Relaxed structures: P42/mnm MoO2(101) on Pca21 HfO2(210)

2 cells of MoO2(101) on 1 of HfO2(210), with [010] along [001]; the film is strained by +2.5% and +0.8% in the plane and −1.2% along its normal. The learned potential PET-MAD placed the film on the substrate, for up to three pairs of terminations. DFT then relaxed up to 6 Å on each side of the interface, with the rest of the substrate held and the rest of the film rigid, and the same atoms of each slab alone.

The strained slab of P42/mnm MoO2(101) alone (20 Mo and 40 O atoms), relaxed in r2SCAN+rVV10:
60
Lattice="5.0371 0 0 0 11.3077 0 0 0 24" pbc="T T F"
O 0.83 2.268 6.814
O 0.899 5.095 6.813
O 0.83 7.922 6.814
O 0.899 10.749 6.813
Mo 4.766 0.89 7.342
Mo 2 3.718 7.342
Mo 4.766 6.544 7.342
Mo 2 9.372 7.342
O 3.204 1.796 7.903
O 3.561 4.624 7.903
O 3.204 7.45 7.903
O 3.561 10.278 7.903
O 0.634 0.711 9.043
O 1.093 3.539 9.043
O 0.634 6.365 9.043
O 1.094 9.193 9.043
Mo 2.133 1.861 9.77
Mo 4.633 4.687 9.773
Mo 2.133 7.515 9.77
Mo 4.633 10.341 9.773
O 3.215 0.259 10.294
O 3.55 3.086 10.295
O 3.215 5.913 10.294
O 3.55 8.74 10.295
O 1.029 2.277 11.368
O 0.698 5.103 11.371
O 1.029 7.931 11.368
O 0.698 10.757 11.371
Mo 2.124 0.69 11.927
Mo 4.643 3.511 11.931
Mo 2.124 6.343 11.927
Mo 4.643 9.165 11.931
O 3.617 1.847 12.641
O 3.142 4.676 12.646
O 3.617 7.501 12.641
O 3.142 10.33 12.646
O 1.097 0.675 13.683
O 0.631 3.501 13.684
O 1.097 6.329 13.683
O 0.631 9.155 13.684
Mo 4.707 1.817 14.416
Mo 2.06 4.647 14.416
Mo 4.707 7.471 14.416
Mo 2.06 10.301 14.416
O 3.222 3.063 14.95
O 3.222 8.716 14.95
O 3.542 0.236 14.953
O 3.542 5.89 14.953
O 0.72 2.173 16.119
O 1.007 4.999 16.125
O 0.72 7.827 16.119
O 1.007 10.653 16.125
Mo 4.476 0.628 16.56
Mo 2.292 3.456 16.557
Mo 4.476 6.282 16.56
Mo 2.292 9.11 16.557
O 3.276 1.875 17.259
O 3.489 4.7 17.257
O 3.276 7.529 17.259
O 3.489 10.354 17.257
